Relaxed crystal structures

NaAgAl2O4 (Pc), relaxed in r2SCAN:
{"group": "Pn", "cell": {"a": 5.304, "b": 5.426, "c": 6.956, "beta": 90.09}, "sites": [["Ag", "2a", 0.497, 0.1901, 0.13], ["Na", "2a", 0.9925, 0.3199, 0.8826], ["Al", "2a", 1.0032, 0.8119, 0.1322], ["Al", "2a", 0.5024, 0.6881, 0.8817], ["O", "2a", 0.3263, 0.7771, 0.0835], ["O", "2a", 0.8273, 0.7119, 0.9326], ["O", "2a", 0.9367, 0.1244, 0.1799], ["O", "2a", 0.4278, 0.3771, 0.8304]]}

Lu2AgCuO4 (P-6m2), relaxed in r2SCAN:
{"group": "P-6m2", "cell": {"a": 3.426, "c": 11.938}, "sites": [["Ag", "1d", "1/3", "2/3", 0.5], ["Cu", "1e", "2/3", "1/3", 0], ["Lu", "2g", 0, 0, 0.2393], ["O", "2h", "1/3", "2/3", 0.3269], ["O", "2i", "2/3", "1/3", 0.1521]]}

Na3Lu5Ag2O10 (R-3m), relaxed in r2SCAN:
{"group": "R-3m", "cell": {"a": 3.355, "c": 86.814}, "sites": [["Na", "3a", 0, 0, 0], ["Na", "6c", 0, 0, 0.1353], ["Ag", "6c", 0, 0, 0.0676], ["Lu", "3b", 0, 0, 0.5], ["Lu", "6c", 0, 0, 0.3019], ["Lu", "6c", 0, 0, 0.2295], ["O", "6c", 0, 0, 0.3514], ["O", "6c", 0, 0, 0.0438], ["O", "6c", 0, 0, 0.0915], ["O", "6c", 0, 0, 0.4505], ["O", "6c", 0, 0, 0.1799]]}

NaYAgScO4 (P21/m), relaxed in r2SCAN:
{"group": "P2_1/m", "cell": {"a": 5.75, "b": 3.312, "c": 11.645, "beta": 90}, "sites": [["Ag", "2e", 0.7287, 0.25, 0.0025], ["Na", "2e", 0.744, 0.25, 0.4983], ["Y", "2e", 0.082, 0.25, 0.2632], ["Sc", "2e", 0.4179, 0.25, 0.7292], ["O", "2e", 0.7303, 0.25, 0.18], ["O", "2e", 0.7298, 0.25, 0.8247], ["O", "2e", 0.425, 0.25, 0.3645], ["O", "2e", 0.0972, 0.25, 0.6358]]}

Na3Lu4YAg2O10 (R-3m), relaxed in r2SCAN:
{"group": "R-3m", "cell": {"a": 3.373, "c": 86.858}, "sites": [["Na", "3a", 0, 0, 0], ["Na", "6c", 0, 0, 0.1349], ["Ag", "6c", 0, 0, 0.0675], ["Y", "3b", 0, 0, 0.5], ["Lu", "6c", 0, 0, 0.3019], ["Lu", "6c", 0, 0, 0.2298], ["O", "6c", 0, 0, 0.3515], ["O", "6c", 0, 0, 0.0436], ["O", "6c", 0, 0, 0.0913], ["O", "6c", 0, 0, 0.4501], ["O", "6c", 0, 0, 0.1803]]}

Na3Lu4YAg2O10 (R-3m), relaxed in r2SCANh:
{"group": "R-3m", "cell": {"a": 3.365, "c": 86.7}, "sites": [["Na", "3a", 0, 0, 0], ["Na", "6c", 0, 0, 0.1349], ["Ag", "6c", 0, 0, 0.0674], ["Y", "3b", 0, 0, 0.5], ["Lu", "6c", 0, 0, 0.3019], ["Lu", "6c", 0, 0, 0.2299], ["O", "6c", 0, 0, 0.3515], ["O", "6c", 0, 0, 0.0436], ["O", "6c", 0, 0, 0.0913], ["O", "6c", 0, 0, 0.45], ["O", "6c", 0, 0, 0.1803]]}

Na3Lu4YAg2O10 (P-3m1), relaxed in r2SCAN:
{"group": "P-3m1", "cell": {"a": 3.375, "c": 28.963}, "sites": [["Y", "1a", 0, 0, 0], ["Na", "1b", 0, 0, 0.5], ["Na", "2d", "1/3", "2/3", 0.312], ["Ag", "2d", "1/3", "2/3", 0.1096], ["Lu", "2c", 0, 0, 0.2178], ["Lu", "2d", "1/3", "2/3", 0.594], ["O", "2d", "1/3", "2/3", 0.0383], ["O", "2d", "1/3", "2/3", 0.1811], ["O", "2d", "1/3", "2/3", 0.7424], ["O", "2c", 0, 0, 0.3665], ["O", "2d", "1/3", "2/3", 0.4456]]}
